Relaxed structures from a DFT study of Ca on Ga's site at the intrinsic stacking fault on (111) in GaP (F-43m)

They can include metastable forms, forms that only their symmetry keeps from distorting, and reference structures, such as a clean host or a free molecule. Many lattices were held, and may come from another functional. Learned potentials proposed many of the starting structures, and made any amorphous part.

A periodic cell with the fault and a point defect at one site (1 Ca, 95 Ga and 96 P atoms, charge -1), relaxed in r2SCAN:
192
Lattice="11.5961 -6.695 0 0 13.3901 0 0 0 25.2799" pbc="T T T"
P 5.796 -3.346 2.344
P 7.728 0.003 2.343
P 9.667 3.349 2.344
P 0 6.693 2.344
P 3.867 6.692 2.344
P 7.734 6.698 2.344
P 9.667 -3.348 2.355
P 0.002 0.001 2.352
P 3.864 0.001 2.351
P 1.933 3.347 2.351
P 5.795 3.346 2.355
P 1.933 10.046 2.355
Ga 7.728 -4.46 3.133
Ga 1.933 -1.112 3.149
Ga 5.799 -1.115 3.139
Ga 9.659 -1.113 3.133
Ga 0.004 2.231 3.149
Ga 3.862 2.23 3.148
Ga 7.735 2.235 3.133
Ga 1.934 5.58 3.139
Ga 5.804 5.582 3.133
Ga 9.664 5.58 3.139
Ga 0.001 8.923 3.133
Ga 3.865 8.922 3.133
P 7.725 -4.455 5.492
P 1.934 -1.109 5.512
P 5.797 -1.113 5.5
P 9.655 -1.111 5.491
P 0.006 2.231 5.511
P 3.862 2.23 5.511
P 7.739 2.239 5.492
P 1.935 5.578 5.5
P 5.809 5.584 5.491
P 9.667 5.582 5.501
P 0.003 8.917 5.491
P 3.866 8.918 5.492
Ga 9.654 -5.569 6.28
Ga 7.729 -2.227 6.296
Ga 11.585 -2.225 6.28
Ga 1.934 1.117 6.341
Ga 5.81 1.125 6.28
Ga 9.664 1.118 6.29
Ga 3.88 4.47 6.28
Ga 7.737 4.467 6.296
Ga 1.935 7.808 6.296
Ga 5.8 7.812 6.29
Ga 0.003 11.145 6.28
Ga 3.865 11.146 6.28
P 9.643 -5.567 8.631
P 11.577 -2.218 8.631
P 5.82 1.128 8.632
P 9.664 1.116 8.65
P 3.887 4.476 8.631
P 5.799 7.811 8.649
P 0.001 11.134 8.631
P 3.867 11.134 8.631
P 7.729 -2.229 8.659
P 1.934 1.117 8.709
P 7.735 4.466 8.659
P 1.934 7.808 8.66
Ga 3.921 -0.031 9.421
Ga 1.934 3.411 9.421
Ga 11.543 6.664 9.421
Ga 9.663 -3.345 9.457
Ga 7.737 0.003 9.457
Ga 11.592 0.004 9.457
Ga 5.801 3.349 9.457
Ga 9.665 3.343 9.457
Ga 3.871 6.698 9.457
Ga 7.727 6.698 9.457
Ga 1.934 10.041 9.457
Ga 5.8 10.037 9.457
P 4.133 -0.155 11.726
P 1.933 3.661 11.724
P 11.326 6.538 11.725
P 9.675 -3.354 11.834
P 7.787 -0.013 11.831
P 11.579 0.056 11.831
P 5.787 3.341 11.835
P 9.624 3.305 11.831
P 3.884 6.75 11.831
P 7.674 6.682 11.831
P 5.838 10 11.831
P 1.933 10.055 11.834
Ca 1.93 1.118 12.529
Ga 7.741 -2.237 12.619
Ga 11.584 -2.162 12.617
Ga 5.863 1.092 12.617
Ga 9.663 1.116 12.64
Ga 11.544 4.417 12.618
Ga 3.878 4.531 12.618
Ga 7.722 4.458 12.619
Ga 1.934 7.821 12.619
Ga 5.798 7.812 12.64
Ga 9.598 7.787 12.617
Ga 3.919 11.113 12.617
P 3.871 -2.227 15.006
P 7.732 -2.232 15.004
P 5.796 1.108 15.005
P 9.664 1.115 15.019
P 0.008 4.465 15.006
P 3.858 4.465 15.006
P 7.73 4.463 15.003
P 11.591 4.468 15.006
P 1.933 7.811 15.004
P 5.798 7.811 15.019
P 9.666 7.803 15.006
P 1.933 1.115 15.221
Ga 5.796 -3.344 15.797
Ga 9.667 -3.35 15.784
Ga 3.868 -0.002 15.846
Ga 7.727 0 15.797
Ga 1.933 3.349 15.846
Ga 5.795 3.345 15.783
Ga 9.666 3.351 15.797
Ga 0.003 6.691 15.798
Ga 3.864 6.691 15.797
Ga 7.735 6.695 15.797
Ga 11.594 6.694 15.846
Ga 1.933 10.046 15.783
P 9.666 -3.351 18.159
P 5.802 -3.348 18.17
P 3.89 -0.016 18.21
P 7.731 -0.006 18.17
P 5.793 3.344 18.158
P 9.657 3.347 18.17
P 1.932 3.376 18.21
P 0.002 6.698 18.17
P 3.861 6.698 18.17
P 7.728 6.689 18.17
P 11.57 6.679 18.21
P 1.931 10.045 18.158
Ga 9.666 -1.119 18.947
Ga 7.726 2.228 18.947
Ga 11.595 2.236 18.948
Ga 5.793 5.576 18.947
Ga 3.864 8.93 18.947
Ga 7.734 8.923 18.948
Ga 1.932 -1.115 18.956
Ga 5.812 -1.126 18.982
Ga 0.001 2.23 18.956
Ga 3.863 2.229 18.956
Ga 1.932 5.596 18.982
Ga 9.647 5.569 18.982
P 11.593 -4.464 21.327
P 5.807 -1.123 21.344
P 9.664 -1.118 21.319
P 3.865 2.231 21.326
P 7.727 2.229 21.319
P 1.931 5.59 21.344
P 5.794 5.576 21.319
P 9.652 5.572 21.344
P -0.001 8.928 21.319
P 3.864 8.928 21.319
P 7.732 8.924 21.319
P 1.931 12.271 21.327
Ga 7.739 -2.238 22.118
Ga 11.595 -2.232 22.112
Ga 1.931 1.115 22.109
Ga 5.797 1.114 22.112
Ga 9.662 1.115 22.103
Ga 3.864 4.463 22.112
Ga 7.72 4.457 22.118
Ga 11.594 4.462 22.112
Ga 1.932 7.821 22.118
Ga 5.797 7.809 22.103
Ga 9.662 7.81 22.112
Ga 3.864 11.157 22.112
P 9.664 -5.579 24.478
P 3.864 -2.232 24.478
P 7.736 -2.235 24.482
P 1.932 1.116 24.477
P 5.796 1.116 24.478
P 9.663 1.115 24.471
P -0.001 4.462 24.478
P 3.865 4.462 24.478
P 7.725 4.46 24.482
P 1.932 7.817 24.482
P 5.798 7.81 24.471
P 0 11.158 24.478
Ga 5.798 -3.348 25.261
Ga 9.667 -3.35 25.272
Ga 0 0 25.267
Ga 3.864 0 25.266
Ga 7.73 0 25.261
Ga 1.932 3.347 25.266
Ga 5.793 3.345 25.272
Ga 9.663 3.347 25.261
Ga -0.001 6.695 25.261
Ga 3.865 6.695 25.261
Ga 7.73 6.695 25.261
Ga 1.932 10.047 25.272

A periodic cell with the fault and a point defect at one site (1 Ca, 95 Ga and 96 P atoms, charge -1), relaxed in r2SCAN:
192
Lattice="11.5961 -6.695 0 0 13.3901 0 0 0 25.2799" pbc="T T T"
P 9.663 -3.35 2.34
P 5.779 -3.336 2.326
P 0.001 0 2.349
P 3.864 0.002 2.34
P 1.934 3.345 2.34
P 9.667 3.348 2.34
P 5.818 3.359 2.326
P 0.001 6.672 2.326
P 7.733 6.697 2.34
P 1.931 10.043 2.34
P 7.731 0 2.35
P 3.866 6.695 2.35
Ga 7.709 -4.45 3.101
Ga 1.934 -1.116 3.145
Ga 5.794 -1.111 3.138
Ga 9.663 -1.123 3.138
Ga 0.001 2.232 3.145
Ga 3.889 2.245 3.101
Ga 7.738 2.234 3.138
Ga 1.935 5.572 3.138
Ga 5.804 5.584 3.138
Ga 9.664 5.579 3.145
Ga 0.001 8.9 3.101
Ga 3.86 8.929 3.138
P 7.697 -4.443 5.446
P 3.901 2.252 5.445
P 0.001 8.886 5.446
P 1.929 -1.114 5.504
P 5.791 -1.11 5.502
P 9.663 -1.126 5.502
P 0.001 2.226 5.504
P 7.74 2.235 5.501
P 1.934 5.569 5.502
P 5.807 5.585 5.501
P 9.669 5.581 5.504
P 3.857 8.93 5.502
Ga 9.614 -5.551 6.255
Ga 3.858 -2.227 6.302
Ga 7.722 -2.231 6.289
Ga 1.984 1.145 6.254
Ga 5.805 1.124 6.289
Ga 9.668 1.107 6.289
Ga 0.001 4.453 6.302
Ga 3.876 4.464 6.289
Ga 7.74 4.468 6.302
Ga 1.93 7.802 6.289
Ga 5.793 7.819 6.289
Ga 0.001 11.1 6.255
P 9.436 -5.449 8.559
P 2.164 1.249 8.558
P 0 10.894 8.559
P 3.853 -2.225 8.668
P 7.692 -2.197 8.655
P 5.849 1.133 8.655
P 9.654 1.064 8.655
P 0 4.448 8.668
P 3.905 4.498 8.655
P 7.744 4.47 8.668
P 1.943 7.759 8.655
P 5.749 7.828 8.655
Ga 5.785 -3.34 9.45
Ga 9.611 -3.314 9.438
Ga 3.923 0.029 9.438
Ga 9.661 3.284 9.438
Ga 1.986 3.382 9.438
Ga 7.675 6.723 9.438
Ga 1.936 9.979 9.438
Ca 0.004 0 9.468
Ga 7.732 0 9.451
Ga 5.812 3.355 9.45
Ga 0.001 6.679 9.45
Ga 3.866 6.695 9.452
P 9.659 -3.354 11.832
P 5.798 -3.348 11.835
P 3.862 0.006 11.832
P 7.731 0 11.834
P 1.937 3.34 11.832
P 5.798 3.347 11.835
P 9.671 3.347 11.832
P 0 6.694 11.835
P 3.865 6.695 11.834
P 7.734 6.702 11.832
P 1.925 10.042 11.832
P 0 -0.001 12.122
Ga 3.861 -2.23 12.62
Ga 7.735 -2.232 12.626
Ga 5.795 1.112 12.626
Ga 9.661 1.12 12.626
Ga 0 4.458 12.62
Ga 3.86 4.462 12.626
Ga 7.735 4.466 12.62
Ga 1.934 7.815 12.626
Ga 5.801 7.807 12.626
Ga 9.649 -5.572 12.696
Ga 1.946 1.123 12.696
Ga 0 11.142 12.696
P 3.86 -2.228 15.009
P 7.727 -2.229 15.01
P 5.802 1.117 15.01
P 9.663 1.112 15.01
P 0 4.456 15.009
P 3.869 4.466 15.01
P 7.737 4.467 15.009
P 1.933 7.807 15.01
P 5.794 7.813 15.01
P 9.636 -5.563 15.068
P 1.961 1.132 15.068
P 0 11.126 15.068
Ga 5.793 -3.344 15.794
Ga 9.657 -3.334 15.821
Ga 0 0 15.784
Ga 3.881 -0.001 15.821
Ga 7.731 0 15.796
Ga 9.655 3.335 15.821
Ga 1.939 3.361 15.821
Ga 5.804 3.35 15.794
Ga 0 6.689 15.794
Ga 3.866 6.695 15.796
Ga 7.716 6.694 15.821
Ga 1.941 10.03 15.821
P 5.799 -3.348 18.165
P 9.663 -3.338 18.183
P 0 0 18.161
P 3.873 -0.005 18.183
P 7.731 0 18.166
P 5.797 3.347 18.165
P 9.655 3.343 18.183
P 1.932 3.356 18.183
P 0 6.696 18.165
P 3.865 6.695 18.166
P 7.723 6.69 18.183
P 1.941 10.038 18.183
Ga 7.73 -4.463 18.955
Ga 1.93 -1.114 18.953
Ga 5.804 -1.119 18.961
Ga 9.663 -1.109 18.961
Ga 0 2.229 18.953
Ga 3.866 2.232 18.955
Ga 7.725 2.228 18.961
Ga 1.933 5.586 18.961
Ga 5.792 5.575 18.96
Ga 9.666 5.581 18.953
Ga 0 8.926 18.956
Ga 3.872 8.923 18.96
P 7.73 -4.463 21.323
P 1.931 -1.115 21.318
P 5.801 -1.117 21.324
P 9.663 -1.112 21.324
P 0 2.229 21.318
P 3.866 2.232 21.323
P 7.728 2.23 21.324
P 1.933 5.582 21.324
P 5.795 5.578 21.324
P 9.666 5.58 21.318
P 0 8.926 21.323
P 3.868 8.925 21.324
Ga 9.664 -5.579 22.108
Ga 3.863 -2.23 22.102
Ga 7.733 -2.231 22.112
Ga 1.932 1.116 22.108
Ga 5.797 1.114 22.112
Ga 9.663 1.118 22.112
Ga 0 4.461 22.102
Ga 3.863 4.463 22.112
Ga 7.733 4.465 22.101
Ga 1.934 7.813 22.112
Ga 5.799 7.809 22.112
Ga 0 11.159 22.108
P 9.665 -5.58 24.472
P 3.86 -2.229 24.462
P 7.731 -2.231 24.474
P 1.932 1.115 24.472
P 5.799 1.116 24.474
P 9.664 1.116 24.474
P 0 4.457 24.462
P 3.866 4.464 24.474
P 7.737 4.467 24.461
P 1.934 7.81 24.475
P 5.798 7.811 24.474
P 0.001 11.159 24.472
Ga 5.79 -3.342 25.25
Ga 5.808 3.353 25.25
Ga 9.665 -3.348 25.261
Ga 0 0 25.267
Ga 3.865 -0.001 25.261
Ga 7.731 0 25.267
Ga 1.932 3.347 25.261
Ga 9.664 3.349 25.26
Ga 0.001 6.685 25.25
Ga 3.866 6.695 25.266
Ga 7.732 6.694 25.26
Ga 1.933 10.044 25.261

A periodic cell with the fault and a point defect at one site (1 Ca, 95 Ga and 96 P atoms, charge -1), relaxed in r2SCAN:
192
Lattice="11.5961 -6.695 0 0 13.3901 0 0 0 25.2799" pbc="T T T"
P 7.731 0 2.346
P 3.866 6.695 2.346
P 5.805 -3.351 2.359
P 9.665 -3.348 2.355
P 0.001 0 2.352
P 3.866 0 2.355
P 1.934 3.347 2.355
P 5.793 3.344 2.359
P 9.665 3.348 2.355
P 0.001 6.702 2.359
P 7.732 6.695 2.355
P 1.933 10.043 2.355
Ga 7.736 -4.466 3.149
Ga 1.933 -1.115 3.144
Ga 5.8 -1.115 3.137
Ga 9.663 -1.115 3.137
Ga 0.001 2.231 3.143
Ga 3.862 2.229 3.149
Ga 7.731 2.23 3.137
Ga 1.935 5.58 3.137
Ga 5.798 5.58 3.137
Ga 9.665 5.58 3.144
Ga 0.001 8.931 3.149
Ga 3.866 8.925 3.137
P 7.735 -4.466 5.512
P 1.932 -1.115 5.508
P 5.799 -1.114 5.499
P 9.662 -1.116 5.499
P 0 2.23 5.508
P 3.862 2.23 5.512
P 7.732 2.23 5.499
P 1.935 5.579 5.499
P 5.797 5.581 5.499
P 9.665 5.58 5.508
P 0 8.931 5.512
P 3.864 8.925 5.499
Ga 9.667 -5.581 6.308
Ga 3.868 -2.233 6.286
Ga 7.729 -2.231 6.291
Ga 1.93 1.114 6.308
Ga 5.8 1.117 6.291
Ga 9.664 1.113 6.291
Ga 0 4.466 6.286
Ga 3.868 4.465 6.291
Ga 7.729 4.462 6.286
Ga 1.933 7.808 6.292
Ga 5.796 7.812 6.291
Ga 0 11.162 6.308
P 3.872 -2.236 8.643
P 0 4.47 8.643
P 7.724 4.46 8.643
P 9.666 -5.581 8.67
P 7.726 -2.228 8.65
P 1.93 1.114 8.67
P 5.803 1.118 8.65
P 9.662 1.11 8.65
P 3.869 4.467 8.65
P 1.933 7.805 8.65
P 5.793 7.813 8.65
P 0 11.161 8.67
Ga 9.663 -3.335 9.439
Ga 3.876 -0.006 9.439
Ga 9.653 3.341 9.439
Ga 1.933 3.36 9.44
Ga 7.72 6.689 9.439
Ga 1.943 10.036 9.44
Ga 5.8 -3.349 9.457
Ga 0 0 9.499
Ga 7.73 0 9.454
Ga 5.796 3.347 9.456
Ga 0 6.697 9.456
Ga 3.865 6.695 9.454
P 5.802 -3.35 11.831
P 9.663 -3.322 11.801
P 3.887 -0.013 11.801
P 7.73 0 11.824
P 5.793 3.345 11.83
P 9.641 3.334 11.801
P 1.932 3.373 11.802
P 0 6.7 11.831
P 3.865 6.695 11.824
P 7.708 6.682 11.801
P 1.955 10.029 11.801
P -0.001 -0.001 11.88
Ga 9.608 -5.548 12.593
Ga 3.868 -2.234 12.628
Ga 7.731 -2.226 12.632
Ga 1.987 1.147 12.593
Ga 5.802 1.113 12.632
Ga 9.658 1.113 12.632
Ga -0.001 4.466 12.628
Ga 3.864 4.469 12.632
Ga 7.727 4.461 12.628
Ga 1.937 7.808 12.632
Ga 5.793 7.807 12.632
Ga -0.001 11.094 12.593
P 9.388 -5.421 14.895
P 2.205 1.272 14.896
P 0 10.843 14.896
P 3.856 -2.227 15.004
P 7.693 -2.19 15.006
P 5.853 1.128 15.006
P 9.647 1.062 15.006
P 0 4.452 15.004
P 3.903 4.504 15.006
P 7.74 4.469 15.003
P 1.95 7.757 15.006
P 5.742 7.822 15.006
Ca 11.594 -6.694 15.674
Ga 5.789 -3.342 15.788
Ga 9.615 -3.301 15.785
Ga 3.93 0.019 15.785
Ga 7.73 0 15.807
Ga 9.648 3.282 15.785
Ga 1.982 3.393 15.785
Ga 5.808 3.353 15.788
Ga 0 6.683 15.788
Ga 3.865 6.695 15.807
Ga 7.666 6.714 15.785
Ga 1.949 9.977 15.785
P 5.796 -3.346 18.161
P 9.668 -3.348 18.163
P 3.863 -0.004 18.163
P 7.732 0 18.177
P 1.929 3.346 18.163
P 5.801 3.349 18.162
P 9.662 3.351 18.163
P 0 6.692 18.161
P 3.866 6.695 18.177
P 7.734 6.691 18.163
P 1.935 10.046 18.163
P 0 -0.001 18.368
Ga 7.733 -4.464 18.941
Ga 3.864 2.23 18.941
Ga 0.001 8.928 18.941
Ga 1.933 -1.116 19
Ga 5.794 -1.114 18.952
Ga 9.665 -1.122 18.952
Ga 0.001 2.231 19
Ga 7.735 2.235 18.952
Ga 1.932 5.573 18.952
Ga 5.804 5.581 18.953
Ga 9.664 5.579 19
Ga 3.862 8.931 18.952
P 7.734 -4.465 21.316
P 5.801 -1.12 21.326
P 9.667 -1.112 21.326
P 3.864 2.23 21.317
P 7.727 2.232 21.326
P 1.931 5.583 21.326
P 5.797 5.575 21.326
P 0.001 8.928 21.317
P 3.871 8.927 21.326
P 1.959 -1.131 21.364
P 0.001 2.261 21.364
P 9.639 5.564 21.364
Ga 9.665 -5.58 22.11
Ga 3.882 -2.241 22.138
Ga 7.736 -2.234 22.105
Ga 1.933 1.115 22.111
Ga 5.796 1.113 22.105
Ga 9.664 1.12 22.106
Ga 0.001 4.48 22.138
Ga 3.862 4.461 22.106
Ga 7.717 4.454 22.138
Ga 1.935 7.815 22.106
Ga 5.803 7.808 22.106
Ga 0.001 11.159 22.111
P 9.664 -5.579 24.481
P 3.877 -2.238 24.501
P 7.735 -2.234 24.476
P 1.936 1.116 24.482
P 5.797 1.114 24.477
P 9.665 1.118 24.477
P 0.002 4.475 24.501
P 3.864 4.462 24.477
P 7.722 4.457 24.501
P 1.934 7.813 24.477
P 5.802 7.809 24.477
P 0.002 11.156 24.482
Ga 5.81 -3.353 25.275
Ga 9.666 -3.348 25.269
Ga 0.002 -0.001 25.264
Ga 3.868 -0.001 25.269
Ga 7.732 0 25.259
Ga 1.934 3.347 25.269
Ga 5.79 3.342 25.275
Ga 9.665 3.347 25.269
Ga 0.001 6.706 25.275
Ga 3.867 6.695 25.26
Ga 7.733 6.694 25.269
Ga 1.935 10.042 25.269

A periodic cell with the fault and a point defect at one site (1 Ca, 95 Ga and 96 P atoms, charge -1), relaxed in r2SCAN:
192
Lattice="11.5961 -6.695 0 0 13.3901 0 0 0 25.2799" pbc="T T T"
P 5.789 -3.343 2.346
P 9.628 -3.327 2.289
P 0.004 0.002 2.347
P 3.86 0.003 2.347
P 7.723 0.006 2.346
P 11.594 -0.009 2.347
P 1.933 3.343 2.347
P 5.834 3.37 2.288
P 9.672 3.351 2.347
P 3.867 6.687 2.346
P 7.738 6.702 2.347
P 1.932 10.001 2.289
Ga 7.726 -4.454 3.135
Ga 11.545 -4.434 3.096
Ga 5.79 -1.11 3.145
Ga 9.653 -1.115 3.135
Ga 7.736 2.24 3.135
Ga 3.917 2.262 3.095
Ga 1.933 5.57 3.145
Ga 5.808 5.581 3.135
Ga 9.671 5.584 3.145
Ga 0.004 8.918 3.136
Ga 3.861 8.919 3.135
Ga 1.933 12.216 3.096
P 11.363 -4.329 5.399
P 4.099 2.367 5.398
P 1.933 12.006 5.4
P 5.786 -1.109 5.511
P 9.625 -1.082 5.502
P 7.779 2.248 5.503
P 11.586 2.182 5.503
P 1.933 5.566 5.511
P 5.836 5.613 5.503
P 9.675 5.586 5.511
P 3.875 8.877 5.502
P 7.682 8.943 5.503
Ga 7.718 -2.224 6.29
Ga 11.547 -2.197 6.277
Ca 1.934 1.117 6.29
Ga 5.853 1.142 6.277
Ga 9.663 1.116 6.291
Ga 11.591 4.404 6.277
Ga 3.915 4.498 6.277
Ga 7.744 4.471 6.29
Ga 1.933 7.796 6.29
Ga 5.798 7.811 6.291
Ga 9.609 7.836 6.277
Ga 3.871 11.099 6.277
P 9.668 -5.58 8.66
P 3.863 -2.227 8.659
P 7.729 -2.23 8.664
P 5.794 1.115 8.659
P 9.664 1.116 8.663
P 0.004 4.459 8.659
P 3.862 4.46 8.659
P 7.733 4.465 8.664
P 1.933 7.809 8.664
P 5.798 7.811 8.663
P 0.001 11.163 8.659
P 1.933 1.116 8.944
Ga 9.666 -3.349 9.452
Ga 3.877 -0.006 9.52
Ga 7.726 0.006 9.451
Ga 11.594 -0.007 9.45
Ga 5.796 3.346 9.452
Ga 9.671 3.349 9.451
Ga 1.934 3.361 9.52
Ga 3.868 6.688 9.451
Ga 7.736 6.701 9.451
Ga 11.585 6.689 9.52
Ga 1.933 10.046 9.452
Ga 5.791 10.045 9.45
P 5.801 -3.348 11.836
P 9.668 -3.349 11.84
P 7.734 -0.001 11.836
P 5.794 3.346 11.84
P 9.661 3.346 11.836
P 0 6.698 11.836
P 3.866 6.699 11.836
P 7.728 6.694 11.836
P 1.933 10.047 11.84
P 3.895 -0.016 11.891
P 1.933 3.381 11.891
P 11.568 6.679 11.891
Ga 7.734 -2.233 12.628
Ga 1.933 1.116 12.611
Ga 9.664 1.116 12.626
Ga 7.728 4.462 12.628
Ga 1.933 7.815 12.628
Ga 5.798 7.812 12.626
Ga 11.587 -2.22 12.654
Ga 5.813 1.118 12.653
Ga 11.59 4.45 12.653
Ga 3.874 4.476 12.654
Ga 9.649 7.813 12.654
Ga 3.871 11.145 12.653
P 9.657 -5.574 15.028
P 7.73 -2.23 15.01
P 11.589 -2.228 15.028
P 1.933 1.116 14.999
P 5.805 1.121 15.027
P 9.664 1.117 15.007
P 3.873 4.467 15.028
P 7.733 4.465 15.01
P 1.934 7.81 15.01
P 5.799 7.811 15.007
P 0.002 11.151 15.027
P 3.865 11.151 15.027
Ga 5.802 -3.35 15.803
Ga 9.658 -3.343 15.812
Ga 0.003 0.002 15.795
Ga 3.863 0.003 15.795
Ga 7.736 0.001 15.803
Ga 1.933 3.344 15.795
Ga 9.662 3.345 15.803
Ga 5.806 3.352 15.812
Ga -0.001 6.7 15.803
Ga 3.868 6.699 15.803
Ga 7.727 6.695 15.804
Ga 1.934 10.036 15.812
P 5.8 -3.349 18.166
P 9.661 -3.346 18.175
P 0.002 0.001 18.16
P 3.863 0.001 18.16
P 7.733 0 18.167
P 1.933 3.345 18.16
P 5.8 3.349 18.175
P 9.662 3.346 18.167
P -0.001 6.698 18.167
P 3.866 6.698 18.167
P 7.728 6.695 18.167
P 1.933 10.041 18.175
Ga 5.796 -1.114 18.944
Ga 1.933 5.576 18.944
Ga 9.666 5.581 18.944
Ga 1.933 -1.114 18.953
Ga 9.665 -1.114 18.958
Ga 0.001 2.231 18.953
Ga 3.864 2.231 18.953
Ga 7.732 2.23 18.958
Ga 11.594 2.232 18.958
Ga 5.797 5.581 18.958
Ga 3.867 8.927 18.958
Ga 7.73 8.925 18.958
P 7.729 -4.463 21.32
P 1.932 -1.114 21.316
P 5.792 -1.113 21.304
P 9.663 -1.114 21.32
P 0.001 2.231 21.317
P 3.864 2.231 21.316
P 7.732 2.232 21.32
P 1.933 5.573 21.304
P 5.799 5.581 21.32
P 9.669 5.583 21.305
P -0.001 8.926 21.32
P 3.866 8.926 21.32
Ga 9.664 -5.58 22.105
Ga 3.866 -2.23 22.104
Ga 7.721 -2.226 22.094
Ga 1.933 1.116 22.112
Ga 5.797 1.115 22.104
Ga 9.663 1.116 22.114
Ga 0.001 4.463 22.105
Ga 3.864 4.464 22.104
Ga 7.741 4.469 22.095
Ga 1.933 7.8 22.095
Ga 5.798 7.811 22.114
Ga 0 11.16 22.105
P 7.71 -2.219 24.45
P 9.666 -5.576 24.464
P 11.594 -2.234 24.464
P 1.933 1.117 24.474
P 5.796 1.12 24.463
P 9.663 1.116 24.476
P 3.867 4.461 24.464
P 7.752 4.476 24.45
P 1.932 7.788 24.45
P 5.798 7.812 24.476
P 0.003 11.159 24.464
P 3.862 11.159 24.464
Ga 9.639 -3.333 25.225
Ga 5.822 3.362 25.225
Ga 1.933 10.015 25.226
Ga 5.791 -3.344 25.263
Ga 0 0 25.269
Ga 3.867 0 25.268
Ga 7.725 0.006 25.263
Ga 11.594 -0.007 25.263
Ga 1.933 3.35 25.268
Ga 9.671 3.351 25.264
Ga 3.867 6.688 25.263
Ga 7.737 6.701 25.263
